Relaxed structures from a DFT study of these cases:
- (benzene)(1,3-cyclohexadiene)ruthenium adsorbed on a full inhibitor layer of acetylacetone (enol) (bound by Hacac + NH2* → C5H7O2* + NH3; 3.4 per nm²) on amorphous Si3N4 with 4.3 NH2 and 4.3 NH per nm²
- the reaction [C5H7O2]* + Ru(C6H6)(chd) → [C5H7O2]Ru(C6H6)* + chd (Ru(C6H6)(chd) = (benzene)(1,3-cyclohexadiene)ruthenium) at a full inhibitor layer of acetylacetone (enol) (bound by Hacac + NH2* → C5H7O2* + NH3; 3.4 per nm²) on amorphous Si3N4 with 4.3 NH2 and 4.3 NH per nm²
- the reaction N-H* + Ru(C6H6)(chd) → N-Ru(C6H6)(chd·H)* (Ru(C6H6)(chd) = (benzene)(1,3-cyclohexadiene)ruthenium) at a full inhibitor layer of acetylacetone (enol) (bound by Hacac + NH2* → C5H7O2* + NH3; 3.4 per nm²) on amorphous Si3N4 with 4.3 NH2 and 4.3 NH per nm²
- the reaction Ru(C6H6)(chd) → Ru(C6H6)* + chd (Ru(C6H6)(chd) = (benzene)(1,3-cyclohexadiene)ruthenium) at a full inhibitor layer of acetylacetone (enol) (bound by Hacac + NH2* → C5H7O2* + NH3; 3.4 per nm²) on amorphous Si3N4 with 4.3 NH2 and 4.3 NH per nm²
- (benzene)(1,3-cyclohexadiene)ruthenium adsorbed on a full inhibitor layer of acetylacetone (enol) (bound by Hacac + NH2* → C5H7O2* + NH3; 3.4 per nm²), less one molecule per cell, on amorphous Si3N4 with 4.3 NH2 and 4.3 NH per nm²
- the reaction N-H* + Ru(C6H6)(chd) → N-Ru(C6H6)(chd·H)* (Ru(C6H6)(chd) = (benzene)(1,3-cyclohexadiene)ruthenium) at a full inhibitor layer of acetylacetone (enol) (bound by Hacac + NH2* → C5H7O2* + NH3; 3.4 per nm²), less one molecule per cell, on amorphous Si3N4 with 4.3 NH2 and 4.3 NH per nm²
- the reaction [C5H7O2]* + Ru(C6H6)(chd) → [C5H7O2]Ru(C6H6)* + chd (Ru(C6H6)(chd) = (benzene)(1,3-cyclohexadiene)ruthenium) at a full inhibitor layer of acetylacetone (enol) (bound by Hacac + NH2* → C5H7O2* + NH3; 3.4 per nm²), less one molecule per cell, on amorphous Si3N4 with 4.3 NH2 and 4.3 NH per nm²
- the reaction Ru(C6H6)(chd) → Ru(C6H6)* + chd (Ru(C6H6)(chd) = (benzene)(1,3-cyclohexadiene)ruthenium) at a full inhibitor layer of acetylacetone (enol) (bound by Hacac + NH2* → C5H7O2* + NH3; 3.4 per nm²), less one molecule per cell, on amorphous Si3N4 with 4.3 NH2 and 4.3 NH per nm²

They can include metastable forms and reference structures, such as a clean host or a free molecule. Learned potentials proposed many of the starting structures, and made any amorphous part.

A slab (C27H57N43O6RuSi31), relaxed in r2SCAN+rVV10 with the first 39 atoms held:
165
Lattice="10.7284 0 0 0.5929 10.8538 0 0 0 30" pbc="T T F"
H 2.188 4.547 6
H 5.754 2.33 6.18
H 10.494 4.261 6.169
H 3.997 7.335 6.398
H 6.981 8.052 6.418
H 3.483 2.948 6.589
H 6.258 10.457 6.727
H 5.228 4.859 6.786
Si 1.007 4.577 6.898
H 1.956 8.568 7.009
H 10.335 1.802 7.178
N 3.734 6.919 7.282
Si 5.192 1.868 7.478
N 3.711 2.662 7.536
N 8.811 6.255 7.483
H 2.967 10.382 7.474
N 5.474 0.144 7.553
H 8.732 0.884 7.606
H 11.187 8.916 7.608
N 0.959 6.191 7.706
Si 7.428 7.49 7.714
N 8.138 0.096 7.828
Si 4.791 5.75 7.882
Si 2.231 7.385 7.867
N 10.335 8.554 8.019
N 1.193 3.546 8.275
Si 10.277 6.88 8.401
N 3.258 10.443 8.433
Si 10.619 2.415 8.501
N 6.178 6.616 8.522
Si 6.697 0.455 8.707
N 6.376 2.136 8.839
Si 2.889 3.427 8.774
Si 9.291 9.658 8.783
Si 8.696 4.95 8.914
N 7.897 8.588 8.904
N 9.094 3.269 8.985
N 3.942 4.813 9.137
N 2.371 7.853 9.543
N 0.547 1.138 9.548
Si 2.265 0.795 9.614
Si 3.49 9.26 9.63
Si 7.499 3.024 9.843
N 9.781 5.977 9.793
N 7.275 4.739 9.895
N 3.067 2.269 10.006
N 4.985 8.624 9.999
Si 6.642 8.923 10.039
Si 6.426 6.197 10.218
N 7.106 10.534 10.338
N 9.65 10.541 10.3
Si 3.935 5.088 10.827
N 3.43 10.561 10.805
Si 10.533 0.268 10.88
Si 1.969 7.074 11.103
N 7.036 7.591 11.105
N 5.016 6.284 11.249
N 2.313 5.343 11.305
N 7.793 2.447 11.456
Si 10.017 5.767 11.454
Si 8.435 10.36 11.501
Si 3.662 2.446 11.626
N 4.643 3.786 11.601
Si 4.72 7.948 11.62
N 0.978 9.686 11.595
N 0.386 7.056 11.745
N 10.502 4.125 11.803
N 3.046 7.996 12.137
N 4.738 1.265 12.236
N 10.497 1.361 12.245
Si 9.429 2.766 12.292
Si 1.422 4.234 12.323
N 8.983 8.876 12.313
Si 4.38 10.707 12.26
Si 10.651 8.581 12.409
H 5.144 3.975 12.467
N 8.703 6.035 12.543
Si 7.952 7.544 12.522
Si 6.458 1.751 12.55
N 2.214 2.711 12.597
N 5.262 9.28 12.587
Si 2.145 9.364 12.835
N 7.386 0.369 12.901
Si 1.266 1.376 13.204
N 2.939 10.836 13.312
H 8.886 5.606 13.446
H 5.817 9.286 13.433
H 3.686 6.177 13.739
H 7.784 10.648 13.716
N 6.215 2.884 13.809
O 1.227 4.911 13.849
N 9.064 3.118 13.937
N 0.87 8.798 13.861
O 7.17 7.851 13.962
H 7.094 3.271 14.148
H 6.394 5.321 14.197
H 3.826 4.494 14.252
H 9.679 3.796 14.381
H 9.028 2.295 14.526
H 5.621 2.571 14.567
C 3.459 5.479 14.551
H 0.987 8.074 14.559
O 0.691 1.623 14.736
C 1.992 5.459 14.775
C 6.582 7.272 15.008
C 6.717 5.805 15.122
H 9.715 0.021 15.226
O 6.21 10.247 15.175
H 7.77 5.554 15.282
H 3.33 1.512 15.361
O 9.867 5.643 15.401
H 3.981 5.808 15.445
H 2.736 3.156 15.586
H 8.275 0.821 15.936
C 1.281 1.651 15.947
C 1.427 6.01 15.888
C 5.891 8.01 15.922
C 5.662 9.44 15.934
C 2.687 2.142 15.986
H 6.146 5.41 15.958
C 9.163 0.212 16.142
H 7.65 3.241 16.103
C 10.737 6.106 16.145
H 3.715 10.158 16.346
H 9.358 10.125 16.542
H 2.101 6.435 16.622
H 5.438 7.444 16.725
H 5.821 1.759 16.836
C 4.625 9.934 16.912
H 3.076 2.147 17.003
C 0.59 1.332 17.072
C 9.973 0.842 17.229
C 7.491 3.066 17.16
H 10.638 7.907 17.298
H 4.372 0.007 17.374
C 10.345 6.856 17.39
H 9.271 6.797 17.548
C 6.472 2.224 17.571
H 9.132 4.337 17.73
H 4.378 9.203 17.68
H 1.099 1.515 18.011
C 8.336 3.694 18.08
H 10.869 6.46 18.263
H 8.138 8.654 18.265
O 9.49 0.872 18.391
C 6.26 1.967 18.96
C 8.211 9.143 19.236
Ru 7.723 0.414 19.315
H 5.295 1.594 19.291
H 6.023 9.609 19.255
C 8.151 3.46 19.436
H 10.148 8.352 19.691
C 6.988 9.71 19.739
C 7.126 2.621 19.896
H 8.802 3.937 20.161
C 9.2 8.521 20.206
H 8.846 7.533 20.531
C 7.154 10.523 20.893
H 6.893 2.595 20.953
H 5.738 0.234 21.32
C 8.529 10.668 21.295
C 9.422 9.453 21.408
H 10.464 9.782 21.446
H 8.146 0.608 22.011
H 9.229 8.935 22.357

A slab (C27H57N43O6RuSi31), relaxed in r2SCAN+rVV10 with the first 39 atoms held:
165
Lattice="10.7284 0 0 0.5929 10.8538 0 0 0 30" pbc="T T F"
H 2.188 4.547 6
H 5.754 2.33 6.18
H 10.494 4.261 6.169
H 3.997 7.335 6.398
H 6.981 8.052 6.417
H 3.483 2.948 6.589
H 6.258 10.457 6.727
H 5.228 4.859 6.786
Si 1.007 4.577 6.898
H 1.956 8.568 7.009
H 10.335 1.802 7.178
N 3.734 6.919 7.282
Si 5.192 1.868 7.478
N 3.711 2.662 7.536
N 8.811 6.255 7.483
H 2.967 10.382 7.474
N 5.474 0.144 7.553
H 8.732 0.884 7.606
H 11.187 8.916 7.608
N 0.959 6.191 7.706
Si 7.428 7.49 7.714
N 8.138 0.096 7.828
Si 4.791 5.75 7.882
Si 2.231 7.385 7.867
N 10.335 8.554 8.019
N 1.193 3.546 8.275
Si 10.277 6.88 8.401
N 3.258 10.443 8.433
Si 10.619 2.415 8.501
N 6.178 6.616 8.522
Si 6.697 0.455 8.707
N 6.376 2.136 8.839
Si 2.889 3.427 8.774
Si 9.291 9.658 8.783
Si 8.696 4.95 8.914
N 7.897 8.588 8.904
N 9.094 3.269 8.985
N 3.942 4.813 9.137
N 2.371 7.853 9.543
Si 2.267 0.796 9.614
N 0.549 1.139 9.55
Si 3.491 9.26 9.631
Si 7.497 3.025 9.844
N 9.781 5.976 9.791
N 7.275 4.739 9.895
N 3.07 2.269 10.006
N 4.986 8.624 10.002
Si 6.643 8.922 10.039
Si 6.426 6.197 10.217
N 7.107 10.534 10.337
N 9.651 10.543 10.3
Si 3.936 5.09 10.829
N 3.433 10.561 10.804
Si 10.535 0.268 10.881
Si 1.971 7.076 11.105
N 7.041 7.588 11.101
N 2.316 5.346 11.316
N 5.017 6.286 11.251
Si 10.017 5.766 11.449
N 7.787 2.452 11.46
Si 8.436 10.358 11.5
Si 3.663 2.452 11.626
N 4.65 3.789 11.605
Si 4.72 7.95 11.623
N 0.981 9.686 11.593
N 0.386 7.056 11.737
N 10.498 4.121 11.796
N 3.049 7.999 12.137
N 4.738 1.267 12.234
N 10.495 1.365 12.247
Si 9.424 2.77 12.292
Si 1.414 4.244 12.333
N 8.986 8.877 12.315
Si 4.381 10.709 12.259
Si 10.655 8.579 12.408
H 5.119 3.986 12.488
N 8.71 6.034 12.543
Si 7.958 7.541 12.516
Si 6.457 1.751 12.553
N 2.217 2.725 12.595
N 5.266 9.283 12.589
Si 2.148 9.367 12.837
N 7.384 0.367 12.898
Si 1.271 1.389 13.192
N 2.937 10.846 13.306
H 8.949 5.662 13.461
H 5.798 9.285 13.452
H 7.781 10.644 13.711
N 6.205 2.845 13.848
H 3.603 6.137 13.808
N 9.053 3.104 13.941
O 1.163 4.918 13.853
N 0.878 8.792 13.852
H 6.331 5.327 14.013
O 7.18 7.833 13.959
H 7.082 3.224 14.203
H 9.646 3.796 14.39
H 3.736 4.48 14.407
H 9.015 2.277 14.525
H 5.624 2.474 14.59
C 3.356 5.478 14.647
H 0.96 8.128 14.611
H 9.626 0.209 14.731
O 0.745 1.677 14.738
C 1.883 5.447 14.829
C 6.626 5.739 14.98
C 6.55 7.214 14.957
H 7.659 5.435 15.17
O 6.214 10.175 15.201
H 3.351 1.991 15.399
O 9.738 5.655 15.362
H 3.848 5.855 15.538
H 9.362 9.734 15.541
C 9.95 10.638 15.695
H 5.989 5.32 15.756
C 1.381 1.374 15.893
C 5.878 7.926 15.901
C 1.282 5.93 15.954
C 5.701 9.361 15.975
H 2.336 3.254 16.108
H 8.744 0.509 16.245
C 2.593 2.194 16.165
C 10.584 5.962 16.211
C 11.157 10.312 16.53
H 7.544 3.414 16.56
C 0.927 0.418 16.725
H 1.931 6.323 16.726
H 5.398 7.343 16.677
H 9.804 2.378 16.822
H 3.763 9.451 16.858
H 4.162 0.052 17.109
H 3.012 1.98 17.147
O 11.23 9.243 17.128
C 4.772 9.821 17.067
H 6.541 0.478 17.33
C 8.057 3.483 17.51
H 1.517 0.226 17.613
C 10.159 6.37 17.591
H 9.091 6.582 17.604
C 9.34 2.885 17.656
H 8.775 9.542 17.782
H 10.718 7.24 17.93
H 5.075 9.419 18.036
C 6.92 0.355 18.341
H 10.358 5.541 18.277
H 6.485 4.625 18.479
C 7.458 4.162 18.597
C 8.179 9.874 18.632
H 7.402 9.108 18.775
C 9.989 2.906 18.903
H 0.209 2.399 19.025
Ru 7.942 2.069 19.202
H 5.191 1.441 19.262
C 6.156 0.959 19.393
H 10.108 9.97 19.603
C 8.114 4.196 19.851
C 9.052 9.99 19.883
C 9.361 3.543 20.012
C 8.161 0.433 20.605
C 6.835 0.972 20.648
H 8.894 9.134 20.557
H 7.646 4.684 20.698
H 9.833 3.517 20.986
H 8.779 0.621 21.482
H 6.419 1.473 21.515

A slab (C15H43N43O6Si31), relaxed in r2SCAN+rVV10 with the first 39 atoms held:
138
Lattice="10.7284 0 0 0.5929 10.8538 0 0 0 27.5" pbc="T T F"
H 2.188 4.547 6
H 5.754 2.33 6.18
H 10.494 4.261 6.169
H 3.997 7.335 6.398
H 6.981 8.052 6.417
H 3.483 2.948 6.589
H 6.258 10.457 6.727
H 5.228 4.859 6.786
Si 1.007 4.577 6.898
H 1.956 8.568 7.009
H 10.335 1.802 7.178
N 3.734 6.919 7.282
Si 5.192 1.868 7.478
N 3.711 2.662 7.536
N 8.811 6.255 7.483
H 2.967 10.382 7.474
N 5.474 0.144 7.553
H 8.732 0.884 7.605
H 11.187 8.916 7.608
N 0.959 6.191 7.706
Si 7.428 7.49 7.714
N 8.138 0.096 7.828
Si 4.791 5.75 7.882
Si 2.231 7.385 7.867
N 10.335 8.554 8.019
N 1.193 3.546 8.275
Si 10.277 6.88 8.401
N 3.258 10.443 8.433
Si 10.619 2.415 8.501
N 6.178 6.616 8.522
Si 6.697 0.455 8.707
N 6.376 2.136 8.839
Si 2.889 3.427 8.774
Si 9.291 9.658 8.783
Si 8.696 4.95 8.914
N 7.897 8.588 8.904
N 9.094 3.269 8.985
N 3.942 4.813 9.137
N 2.371 7.853 9.543
N 0.549 1.138 9.549
Si 2.267 0.796 9.613
Si 3.491 9.26 9.63
Si 7.498 3.025 9.842
N 9.781 5.977 9.792
N 7.275 4.739 9.894
N 3.068 2.27 10.009
N 4.986 8.625 10.004
Si 6.643 8.922 10.038
Si 6.425 6.196 10.217
N 7.106 10.533 10.337
N 9.652 10.542 10.299
Si 3.934 5.089 10.829
N 3.433 10.561 10.803
Si 10.536 0.266 10.88
Si 1.97 7.076 11.104
N 7.039 7.588 11.101
N 2.314 5.346 11.315
N 5.015 6.285 11.25
N 7.791 2.452 11.456
Si 10.018 5.765 11.451
Si 8.436 10.36 11.498
Si 3.661 2.45 11.63
N 4.644 3.789 11.608
Si 4.72 7.949 11.625
N 0.98 9.684 11.593
N 0.386 7.056 11.743
N 10.5 4.122 11.796
N 3.047 7.998 12.138
N 4.739 1.268 12.238
N 10.498 1.362 12.244
Si 9.427 2.767 12.291
Si 1.415 4.241 12.332
N 8.983 8.876 12.312
Si 4.383 10.708 12.257
Si 10.652 8.58 12.408
H 5.129 3.983 12.483
N 8.709 6.033 12.544
Si 7.956 7.539 12.515
Si 6.462 1.755 12.553
N 2.214 2.72 12.601
N 5.265 9.282 12.594
Si 2.146 9.367 12.837
N 7.392 0.373 12.896
Si 1.267 1.381 13.197
N 2.94 10.841 13.304
H 8.926 5.64 13.458
H 5.802 9.292 13.454
H 7.783 10.648 13.706
N 6.211 2.863 13.835
H 3.588 6.193 13.781
N 9.063 3.097 13.936
O 1.176 4.916 13.854
N 0.87 8.802 13.858
O 7.172 7.829 13.954
H 6.286 5.346 14.099
H 7.088 3.233 14.2
H 9.647 3.796 14.386
H 3.766 4.542 14.381
H 9.032 2.273 14.522
H 5.616 2.509 14.573
C 3.365 5.531 14.623
H 0.963 8.115 14.596
O 0.736 1.621 14.752
C 1.894 5.467 14.817
H 9.606 0.019 14.878
C 6.622 5.771 15.047
C 6.577 7.249 14.992
H 3.404 1.762 15.247
H 7.654 5.448 15.207
O 6.333 10.217 15.161
O 9.751 5.579 15.386
H 3.857 5.921 15.51
C 1.417 1.36 15.889
H 2.539 3.158 15.906
H 6.007 5.382 15.854
C 1.292 5.952 15.942
C 9.905 10.838 15.927
C 2.71 2.086 16.031
C 5.981 8.003 15.957
C 5.906 9.446 16.028
H 9.131 10.085 16.066
H 8.915 0.967 16.201
C 10.596 5.944 16.21
H 1.939 6.369 16.703
C 0.949 0.511 16.828
H 5.536 7.455 16.778
C 11.079 10.516 16.811
H 3.163 1.906 17.004
H 4.13 9.944 17.072
C 5.211 10.005 17.243
H 4.891 0.195 17.376
C 10.164 6.442 17.559
H 10.291 7.53 17.597
O 11.034 9.559 17.58
H 1.576 0.356 17.698
H 9.118 6.192 17.727
H 5.432 9.434 18.146
H 10.787 6.029 18.355

A slab (C15H43N43O6Si31), relaxed in r2SCAN+rVV10 with the first 39 atoms held:
138
Lattice="10.7284 0 0 0.5929 10.8538 0 0 0 27.5" pbc="T T F"
H 2.188 4.547 6
H 5.754 2.33 6.18
H 10.494 4.261 6.169
H 3.997 7.335 6.398
H 6.981 8.052 6.417
H 3.483 2.948 6.589
H 6.258 10.457 6.727
H 5.228 4.859 6.786
Si 1.007 4.577 6.898
H 1.956 8.568 7.009
H 10.335 1.802 7.178
N 3.734 6.919 7.282
Si 5.192 1.868 7.478
N 3.711 2.662 7.536
N 8.811 6.255 7.483
H 2.967 10.382 7.474
N 5.474 0.144 7.553
H 8.732 0.884 7.605
H 11.187 8.916 7.608
N 0.959 6.191 7.706
Si 7.428 7.49 7.714
N 8.138 0.096 7.828
Si 4.791 5.75 7.882
Si 2.231 7.385 7.867
N 10.335 8.554 8.019
N 1.193 3.546 8.275
Si 10.277 6.88 8.401
N 3.258 10.443 8.433
Si 10.619 2.415 8.501
N 6.178 6.616 8.522
Si 6.697 0.455 8.707
N 6.376 2.136 8.839
Si 2.889 3.427 8.774
Si 9.291 9.658 8.783
Si 8.696 4.95 8.914
N 7.897 8.588 8.904
N 9.094 3.269 8.985
N 3.942 4.813 9.137
N 2.371 7.853 9.543
N 0.548 1.138 9.549
Si 2.267 0.796 9.614
Si 3.491 9.26 9.631
Si 7.498 3.025 9.843
N 9.781 5.977 9.792
N 7.275 4.739 9.894
N 3.068 2.27 10.008
N 4.986 8.624 10.005
Si 6.643 8.922 10.038
Si 6.425 6.196 10.217
N 7.106 10.533 10.337
N 9.651 10.541 10.299
Si 3.935 5.089 10.829
N 3.433 10.561 10.803
Si 10.535 0.267 10.881
Si 1.97 7.076 11.104
N 7.04 7.587 11.1
N 2.314 5.345 11.313
N 5.016 6.285 11.251
Si 10.019 5.765 11.45
N 7.791 2.453 11.457
Si 8.435 10.359 11.499
Si 3.661 2.45 11.629
N 4.645 3.789 11.607
Si 4.72 7.949 11.626
N 0.979 9.685 11.595
N 0.386 7.056 11.742
N 10.501 4.122 11.795
N 3.047 7.998 12.139
N 4.739 1.267 12.239
N 10.497 1.362 12.246
Si 9.427 2.768 12.291
Si 1.416 4.24 12.331
N 8.983 8.875 12.314
Si 4.382 10.707 12.257
Si 10.652 8.58 12.409
H 5.129 3.983 12.482
N 8.709 6.032 12.544
Si 7.956 7.538 12.514
Si 6.462 1.754 12.554
N 2.214 2.719 12.6
N 5.265 9.282 12.594
Si 2.145 9.366 12.838
N 7.393 0.372 12.896
Si 1.267 1.38 13.198
N 2.939 10.841 13.305
H 8.931 5.643 13.458
H 5.797 9.291 13.458
H 7.785 10.648 13.707
N 6.213 2.86 13.838
H 3.597 6.165 13.762
N 9.066 3.101 13.939
O 1.181 4.913 13.854
N 0.87 8.799 13.86
O 7.168 7.823 13.952
H 6.291 5.334 14.113
H 7.091 3.225 14.205
H 9.646 3.807 14.382
H 3.778 4.521 14.38
H 9.052 2.277 14.527
H 5.617 2.505 14.575
C 3.379 5.513 14.613
H 0.966 8.105 14.59
O 0.736 1.622 14.753
C 1.909 5.453 14.816
H 9.602 0.034 14.875
C 6.587 7.242 14.996
C 6.637 5.765 15.054
H 3.406 1.73 15.248
H 7.672 5.447 15.204
O 6.34 10.208 15.162
O 9.768 5.6 15.39
H 3.876 5.913 15.492
C 1.414 1.35 15.89
H 2.562 3.133 15.922
H 6.034 5.377 15.872
C 1.315 5.931 15.948
C 9.888 10.842 15.919
C 2.718 2.057 16.036
C 6.001 7.997 15.969
C 5.928 9.44 16.038
H 9.12 10.08 16.045
H 8.877 0.963 16.193
C 10.62 5.94 16.218
H 1.969 6.331 16.712
C 0.934 0.508 16.829
H 5.573 7.448 16.798
C 11.05 10.533 16.824
H 3.169 1.86 17.005
H 4.179 10.063 17.057
C 5.254 10.008 17.261
H 5.025 0.163 17.444
C 10.202 6.425 17.577
H 10.359 7.508 17.636
O 10.983 9.601 17.62
H 1.557 0.35 17.702
H 9.15 6.204 17.741
H 5.393 9.386 18.145
H 10.813 5.973 18.361

A slab (C15H43N43O6Si31), relaxed in r2SCAN+rVV10 with the first 39 atoms held:
138
Lattice="10.7284 0 0 0.5929 10.8538 0 0 0 27.5" pbc="T T F"
H 2.188 4.547 6
H 5.754 2.33 6.18
H 10.494 4.261 6.169
H 3.997 7.335 6.398
H 6.981 8.052 6.417
H 3.483 2.948 6.589
H 6.258 10.457 6.727
H 5.228 4.859 6.786
Si 1.007 4.577 6.898
H 1.956 8.568 7.009
H 10.335 1.802 7.178
N 3.734 6.919 7.282
Si 5.192 1.868 7.478
N 3.711 2.662 7.536
N 8.811 6.255 7.483
H 2.967 10.382 7.474
N 5.474 0.144 7.553
H 8.732 0.884 7.605
H 11.187 8.916 7.608
N 0.959 6.191 7.706
Si 7.428 7.49 7.714
N 8.138 0.096 7.828
Si 4.791 5.75 7.882
Si 2.231 7.385 7.867
N 10.335 8.554 8.019
N 1.193 3.546 8.275
Si 10.277 6.88 8.401
N 3.258 10.443 8.433
Si 10.619 2.415 8.501
N 6.178 6.616 8.522
Si 6.697 0.455 8.707
N 6.376 2.136 8.839
Si 2.889 3.427 8.774
Si 9.291 9.658 8.783
Si 8.696 4.95 8.914
N 7.897 8.588 8.904
N 9.094 3.269 8.985
N 3.942 4.813 9.137
N 2.371 7.853 9.543
Si 2.257 0.797 9.61
N 0.536 1.132 9.556
Si 3.485 9.263 9.632
Si 7.501 3.026 9.841
N 9.794 5.966 9.79
N 7.275 4.738 9.894
N 3.065 2.266 10.002
N 4.986 8.641 10.011
Si 6.645 8.918 10.039
Si 6.426 6.198 10.215
N 7.106 10.53 10.346
N 9.652 10.509 10.321
Si 3.932 5.097 10.825
N 3.422 10.567 10.799
Si 10.534 0.257 10.901
Si 1.961 7.078 11.109
N 7.053 7.585 11.087
N 5.013 6.294 11.238
N 2.312 5.347 11.315
N 7.802 2.45 11.454
Si 10.022 5.76 11.456
Si 8.427 10.34 11.516
Si 3.666 2.449 11.617
N 4.651 3.787 11.58
Si 4.7 7.954 11.621
N 0.972 9.684 11.639
N 11.102 7.062 11.743
N 10.518 4.123 11.811
N 3.036 7.993 12.141
N 4.747 1.268 12.234
Si 4.39 10.698 12.241
N 10.507 1.363 12.262
Si 9.444 2.771 12.296
H 5.154 3.993 12.44
Si 1.431 4.24 12.351
Si 10.645 8.572 12.442
N 8.957 8.864 12.388
Si 6.464 1.775 12.544
N 8.718 6.034 12.54
Si 7.914 7.516 12.531
N 2.228 2.711 12.593
N 5.29 9.277 12.598
N 7.4 0.393 12.905
Si 2.153 9.349 12.876
Si 1.288 1.374 13.206
H 8.566 5.332 13.256
N 2.959 10.83 13.303
H 5.22 9.032 13.592
H 7.821 10.664 13.714
N 6.214 2.907 13.803
H 3.706 6.081 13.752
N 9.053 3.183 13.913
O 1.243 4.882 13.896
O 6.956 7.566 13.914
N 0.872 8.78 13.892
H 3.848 4.35 14.092
H 7.026 3.391 14.168
H 9.738 3.73 14.438
H 8.771 2.406 14.496
H 5.518 2.703 14.504
C 3.534 5.31 14.507
H 0.996 8.096 14.627
O 0.806 1.619 14.778
H 9.476 0.102 14.911
C 2.092 5.239 14.858
O 4.321 8.273 14.995
H 9.305 8.445 14.983
H 3.476 1.622 15.122
H 9.137 6.703 15.222
C 7.299 7.775 15.192
H 4.144 5.539 15.378
C 8.744 7.677 15.523
C 1.522 1.219 15.859
C 9.32 0.203 15.988
C 2.865 1.849 16.001
O 10.118 4.81 16.03
H 2.75 2.936 16.059
C 1.652 5.523 16.114
C 4.943 8.207 16.058
H 9.233 1.269 16.209
C 6.378 8.048 16.163
H 9.004 10.533 16.284
C 0.307 5.366 16.634
H 8.929 7.824 16.584
C 1.041 0.323 16.744
C 11.083 10.472 16.736
H 2.4 5.888 16.806
H 3.377 1.493 16.894
H 6.79 8.13 17.161
H 3.135 8.468 17.184
C 4.194 8.295 17.366
O 10.956 9.441 17.391
H 1.704 0.029 17.55
H 4.329 7.371 17.937
C 10.808 5.936 18.012
H 10.955 7.021 17.991
H 4.601 9.098 17.986
H 9.8 5.705 18.348
H 0.807 5.53 18.72

A slab (C15H43N43O6Si31), relaxed in r2SCAN+rVV10 with the first 39 atoms held:
138
Lattice="10.7284 0 0 0.5929 10.8538 0 0 0 27.5" pbc="T T F"
H 2.188 4.547 6
H 5.754 2.33 6.18
H 10.494 4.261 6.169
H 3.997 7.335 6.398
H 6.981 8.052 6.417
H 3.483 2.948 6.589
H 6.258 10.457 6.727
H 5.228 4.859 6.786
Si 1.007 4.577 6.898
H 1.956 8.568 7.009
H 10.335 1.802 7.178
N 3.734 6.919 7.282
Si 5.192 1.868 7.478
N 3.711 2.662 7.536
N 8.811 6.255 7.483
H 2.967 10.382 7.474
N 5.474 0.144 7.553
H 8.732 0.884 7.605
H 11.187 8.916 7.608
N 0.959 6.191 7.706
Si 7.428 7.49 7.714
N 8.138 0.096 7.828
Si 4.791 5.75 7.882
Si 2.231 7.385 7.867
N 10.335 8.554 8.019
N 1.193 3.546 8.275
Si 10.277 6.88 8.401
N 3.258 10.443 8.433
Si 10.619 2.415 8.501
N 6.178 6.616 8.522
Si 6.697 0.455 8.707
N 6.376 2.136 8.839
Si 2.889 3.427 8.774
Si 9.291 9.658 8.783
Si 8.696 4.95 8.914
N 7.897 8.588 8.904
N 9.094 3.269 8.985
N 3.942 4.813 9.137
N 2.371 7.853 9.543
Si 2.257 0.797 9.611
N 0.536 1.133 9.557
Si 3.486 9.263 9.632
Si 7.501 3.025 9.841
N 9.794 5.965 9.79
N 7.275 4.738 9.895
N 3.065 2.267 10.002
N 4.986 8.64 10.012
Si 6.645 8.917 10.039
Si 6.426 6.198 10.214
N 7.106 10.53 10.347
N 9.652 10.51 10.322
Si 3.931 5.097 10.825
N 3.424 10.568 10.799
Si 10.534 0.258 10.902
Si 1.962 7.076 11.108
N 7.053 7.583 11.088
N 5.013 6.293 11.238
N 2.311 5.346 11.315
N 7.802 2.449 11.455
Si 10.023 5.76 11.456
Si 8.427 10.341 11.516
Si 3.665 2.449 11.618
N 4.649 3.787 11.582
Si 4.7 7.953 11.621
N 0.971 9.685 11.642
N 11.102 7.063 11.74
N 10.517 4.123 11.81
N 3.036 7.991 12.14
N 4.746 1.268 12.238
Si 4.39 10.698 12.241
N 10.506 1.364 12.264
Si 9.444 2.771 12.297
Si 1.43 4.239 12.35
H 5.154 3.99 12.442
Si 10.644 8.571 12.441
N 8.956 8.864 12.387
Si 6.465 1.775 12.545
N 8.721 6.037 12.542
Si 7.915 7.516 12.531
N 2.226 2.71 12.596
N 5.291 9.277 12.597
N 7.399 0.393 12.908
Si 2.153 9.346 12.875
Si 1.287 1.372 13.208
H 8.564 5.331 13.253
N 2.958 10.827 13.304
H 5.222 9.031 13.59
H 3.717 6.06 13.741
H 7.815 10.66 13.712
N 6.213 2.907 13.804
N 9.052 3.193 13.912
O 1.242 4.886 13.894
O 6.955 7.567 13.914
N 0.872 8.774 13.892
H 3.839 4.331 14.097
H 7.02 3.404 14.164
H 9.735 3.747 14.431
H 8.771 2.421 14.502
H 5.518 2.707 14.507
C 3.536 5.299 14.503
H 1.001 8.073 14.611
O 0.801 1.611 14.781
H 9.474 0.104 14.94
C 2.093 5.245 14.853
O 4.313 8.251 14.984
H 9.295 8.497 14.971
H 3.471 1.568 15.12
H 9.146 6.755 15.219
C 7.297 7.805 15.188
H 4.148 5.53 15.372
C 8.744 7.726 15.517
C 1.512 1.221 15.867
C 9.3 0.227 16.012
C 2.867 1.83 15.994
H 2.776 2.92 16.025
O 10.111 4.864 16.017
C 4.939 8.238 16.046
C 1.653 5.548 16.105
H 9.205 1.298 16.208
C 6.377 8.095 16.153
H 8.982 10.561 16.308
C 0.305 5.41 16.621
H 8.929 7.881 16.576
C 1.02 0.355 16.776
H 2.405 5.91 16.795
C 11.053 10.519 16.791
H 3.373 1.487 16.894
H 6.789 8.214 17.148
H 3.129 8.521 17.164
C 4.193 8.383 17.351
O 10.913 9.516 17.486
H 1.679 0.071 17.587
H 4.582 9.233 17.918
C 10.807 5.991 17.995
H 10.936 7.079 17.959
H 4.35 7.499 17.976
H 9.804 5.751 18.341
H 0.818 5.609 18.704
